Relaxed structures: amorphous Zr80Ti20

A learned potential made each cell by melting and quenching, and DFT then relaxed it at 0 K.

A cell of the glass, with its volume free (20 Ti and 80 Zr atoms), relaxed in r2SCAN:
100
Lattice="13.028 0 0 0 13.028 0 0 0 13.028" pbc="T T T"
Zr 9.313 5.919 0.084
Zr 7.576 11.465 0.297
Ti 4.243 7.185 0.615
Zr 9.451 8.911 0.743
Zr 6.79 2.232 0.792
Zr 12.362 0.524 0.923
Zr 0.98 3.269 0.965
Zr 12.526 8.495 0.99
Zr 10.449 3.196 1.36
Ti 4.074 1.983 1.632
Zr 4.914 10.421 1.666
Zr 2.287 9.156 1.818
Zr 2.652 12.536 1.77
Zr 9.96 11.702 2.145
Zr 1.677 6.181 2.158
Zr 7.162 7.059 2.242
Zr 4.821 4.855 2.334
Zr 7.899 4.393 2.568
Zr 11.037 6.076 2.741
Zr 12.985 11.132 2.755
Zr 6.215 12.898 2.854
Ti 1.027 1.154 3.166
Zr 8.891 1.447 3.24
Zr 7.415 9.937 3.189
Ti 12.432 3.301 3.398
Zr 4.647 8.076 3.522
Zr 10.201 9.012 3.616
Zr 2.466 3.598 3.782
Ti 11.653 0.488 3.938
Ti 5.885 2.573 3.869
Zr 0.557 8.493 4.249
Zr 3.16 10.755 4.351
Zr 3.732 0.769 4.632
Ti 8.682 6.607 4.569
Zr 9.893 3.957 4.694
Ti 5.959 5.55 4.68
Ti 0.219 5.535 4.757
Zr 8.887 11.979 4.879
Zr 2.827 6.53 5.207
Ti 1.006 12.462 5.297
Ti 11.049 7.463 5.622
Ti 6.582 8.151 5.598
Zr 5.971 11.09 5.674
Ti 7.264 0.928 5.755
Zr 0.538 2.289 5.843
Zr 11.538 10.56 5.805
Zr 4.193 3.472 6.205
Zr 10.409 1.458 6.27
Zr 7.232 3.756 6.382
Ti 4.006 8.92 6.571
Zr 8.84 9.369 6.564
Zr 11.33 4.838 7.066
Zr 0.361 7.317 7.075
Zr 3.405 12.261 7.129
Zr 1.172 10.095 7.179
Zr 1.535 4.592 7.443
Zr 5.124 6.199 7.468
Zr 8.396 6.284 7.475
Zr 12.55 12.899 7.672
Zr 8.931 12.177 7.803
Zr 5.667 1.506 8.029
Zr 2.282 1.661 8.534
Zr 8.929 2.689 8.52
Zr 6.568 8.716 8.503
Ti 6.189 11.605 8.465
Zr 10.59 8.071 8.643
Zr 12.259 2.695 8.734
Zr 2.622 7.082 8.974
Zr 3.742 9.943 9.042
Zr 11.639 10.794 9.197
Zr 3.81 4.225 9.376
Ti 1.691 11.82 9.549
Zr 6.809 4.569 9.627
Zr 12.836 6.034 9.763
Ti 4.297 12.913 9.899
Zr 10.264 0.446 9.951
Zr 10.053 5.198 9.966
Zr 0.557 8.999 10.282
Zr 8.21 7.293 10.549
Zr 8.791 10.462 10.497
Zr 7.233 0.313 10.588
Zr 12.847 0.281 10.827
Zr 4.948 7.041 10.831
Ti 5.989 10.552 10.877
Zr 1.255 3.867 10.986
Zr 5.111 2.399 11.194
Ti 10.972 8.051 11.44
Zr 11.553 2.89 11.746
Zr 8.55 3.167 11.669
Zr 3.556 9.722 11.974
Zr 2.31 1.189 12.066
Zr 1.861 7.058 12.175
Zr 11.136 11.024 12.386
Zr 1.055 11.126 12.612
Zr 3.59 4.513 12.708
Ti 6.437 5.35 12.806
Zr 6.616 8.53 12.824
Zr 4.863 12.806 12.765
Zr 9.509 0.669 12.913
Zr 12.307 5.602 12.94

A cell of the glass, with its volume free (20 Ti and 80 Zr atoms), relaxed in r2SCAN:
100
Lattice="13.0249 0 0 0 13.0249 0 0 0 13.0249" pbc="T T T"
Zr 11.879 10.754 0.066
Zr 2.352 11.931 0.302
Zr 0.474 3.182 0.439
Zr 3.793 6.706 0.561
Ti 4.053 9.529 0.697
Zr 7.005 9.473 0.707
Ti 10.556 2.84 0.847
Zr 5.382 12.244 0.904
Zr 8.073 0.938 1.193
Zr 9.115 6.445 1.221
Zr 5.472 2.348 1.449
Ti 0.787 6.173 1.392
Zr 12.725 0.232 1.511
Zr 11.524 8.193 1.536
Ti 9.342 11.413 1.728
Ti 2.567 1.268 2.074
Zr 2.97 4.179 2.111
Zr 6.247 5.491 2.133
Zr 0.897 10.26 2.244
Zr 11.553 4.954 2.564
Zr 8.53 3.642 2.974
Zr 5.546 8.221 3.004
Ti 3.664 10.885 3.016
Zr 2.489 7.979 3.051
Zr 8.859 8.884 3.153
Zr 10.333 1.036 3.256
Zr 6.669 10.994 3.428
Zr 0.089 2.336 3.46
Zr 11.67 10.943 3.763
Zr 4.662 0.316 3.937
Ti 1.7 12.707 4.037
Zr 7.507 0.944 4.24
Zr 5.46 3.422 4.248
Zr 12.627 7.84 4.277
Zr 0.969 5.108 4.434
Zr 9.809 6.332 4.371
Zr 3.962 5.933 4.618
Zr 9.216 11.511 4.844
Zr 2.646 2.492 4.866
Zr 6.925 6.322 5.14
Zr 10.804 3.621 5.224
Zr 4.416 9.628 5.43
Zr 1.202 10.184 5.459
Zr 12.696 0.308 5.752
Zr 7.967 3.422 6.016
Ti 1.837 7.35 6.163
Zr 10.261 8.586 6.187
Zr 7.39 9.112 6.16
Zr 6.807 12.234 6.547
Zr 9.783 0.947 6.562
Zr 5.047 1.684 6.742
Zr 12.098 6.113 6.678
Zr 3.512 12.261 6.703
Zr 12.869 3.263 7.061
Zr 5.537 4.623 7.24
Zr 11.199 11.219 7.205
Zr 4.521 7.355 7.361
Ti 1.927 1.566 7.488
Zr 2.462 4.673 7.45
Zr 9.018 5.915 7.466
Zr 12.807 8.846 7.918
Ti 0.916 11.802 7.972
Ti 7.365 1.778 8.343
Zr 2.857 9.825 8.323
Ti 5.648 10.005 8.271
Zr 9.876 3.226 8.517
Zr 8.485 10.714 8.582
Zr 12.241 0.887 8.765
Zr 7.166 7.509 9.027
Ti 10.172 8.178 9.169
Zr 1.596 7.184 9.359
Zr 6.032 12.613 9.426
Ti 9.518 0.359 9.572
Zr 4.384 2.701 9.563
Zr 12.133 5.359 9.615
Zr 2.817 0.163 9.793
Zr 6.934 4.519 9.825
Ti 4.117 5.533 9.769
Zr 1.319 2.99 10.016
Zr 11.013 11.027 10.284
Zr 0.966 10.334 10.493
Zr 9.468 5.726 10.782
Zr 4.344 8.101 10.76
Ti 6.808 9.666 10.835
Zr 11.236 2.777 11.121
Zr 8.116 1.93 11.198
Zr 4.197 11.012 11.207
Zr 12.033 7.901 11.385
Zr 0.241 0.257 11.529
Ti 5.401 1.137 11.744
Zr 1.703 5.413 11.738
Zr 7.986 11.939 11.837
Zr 9.343 8.948 12.06
Zr 6.713 6.729 12.175
Ti 2.865 1.741 12.339
Zr 4.618 4.119 12.323
Ti 10.405 0.208 12.521
Ti 11.661 5.335 12.739
Zr 1.566 8.492 12.762
Zr 7.941 4.079 13.021

A cell of the glass, with its volume free (20 Ti and 80 Zr atoms), relaxed in r2SCAN:
100
Lattice="13.0309 0 0 0 13.0309 0 0 0 13.0309" pbc="T T T"
Ti 12.896 4.551 0.149
Ti 0.609 7.314 0.145
Zr 2.838 5.033 0.171
Zr 0.951 10.252 0.151
Zr 5.929 0.365 0.446
Zr 11.496 12.503 0.68
Zr 10.665 6.444 0.934
Zr 1.818 12.97 1.021
Zr 10.465 2.978 1.058
Zr 3.798 2.24 1.3
Zr 8.043 5.04 1.296
Zr 7.82 8.064 1.264
Zr 6.224 10.558 1.335
Zr 10.15 10.012 1.828
Zr 0.017 2.025 1.979
Ti 8.532 12.393 1.968
Zr 7.385 2.176 2.112
Zr 5.245 4.866 2.369
Zr 2.437 7.142 2.365
Zr 2.755 10.238 2.501
Zr 5.151 8.05 2.742
Zr 12.789 5.757 2.829
Zr 12.919 8.833 2.808
Zr 2.21 3.925 2.984
Zr 0.067 11.921 3.116
Zr 4.675 12.5 3.134
Zr 10.309 1.085 3.61
Zr 10.016 4.544 3.636
Zr 10.149 7.793 3.737
Zr 7.66 9.835 3.896
Zr 2.132 0.958 4.052
Zr 7.33 6.412 4.203
Zr 5.043 2.368 4.325
Ti 7.806 3.208 4.542
Zr 7.269 0.047 4.565
Zr 10.42 11.011 4.565
Zr 12.768 3.144 4.723
Ti 2.425 8.585 4.824
Zr 4.043 6.206 4.926
Zr 4.902 10.352 5.321
Zr 1.154 6.126 5.534
Zr 2.044 11.298 5.635
Zr 12.294 0.097 5.769
Zr 2.729 3.514 5.906
Ti 4.54 0.138 6.062
Zr 11.314 6.029 6.074
Zr 12.561 9.054 6.088
Zr 10.317 2.836 6.341
Zr 9.388 8.563 6.384
Zr 5.691 4.742 6.568
Zr 5.94 7.928 6.624
Ti 7.56 10.782 6.624
Zr 9.462 0.005 6.703
Zr 8.48 5.032 6.656
Zr 1.679 0.934 7.122
Zr 7.178 2.143 7.114
Zr 0.081 3.864 7.648
Ti 10.845 11.016 7.628
Zr 2.843 8.62 7.72
Zr 3.078 5.456 8.149
Ti 6.274 12.763 8.147
Zr 4.433 2.356 8.348
Ti 5.353 10.143 8.328
Ti 0.282 6.836 8.357
Zr 0.549 11.028 8.407
Zr 11.924 0.829 8.722
Zr 7.996 7.129 8.724
Zr 3.467 12.32 8.689
Zr 10.481 5.321 8.83
Zr 10.993 8.59 9.004
Zr 9.352 2.514 9.367
Zr 8.188 9.931 9.415
Zr 6.744 4.528 9.498
Zr 1.635 2.331 9.636
Zr 5.069 7.529 9.672
Zr 8.735 12.746 9.675
Ti 6.666 1.596 10.246
Ti 12.011 3.622 10.516
Ti 0.405 8.964 10.501
Zr 3.102 9.97 10.479
Ti 1.186 4.953 10.64
Zr 11.296 11.415 10.616
Ti 4.009 4.35 10.668
Ti 2.498 7.002 10.691
Zr 5.913 11.712 10.871
Zr 1.1 12.517 11.014
Zr 11.788 6.55 11.095
Zr 3.836 1.178 11.374
Zr 8.767 7.414 11.55
Zr 11.574 1.325 11.638
Zr 9.275 4.358 11.62
Ti 6.425 9.067 11.762
Zr 5.889 6.181 12.237
Ti 1.292 2.517 12.327
Zr 11.305 9.031 12.336
Zr 8.618 10.841 12.372
Zr 8.687 1.111 12.461
Zr 6.181 3.317 12.478
Zr 3.797 8.447 12.934
Ti 3.836 11.482 12.952
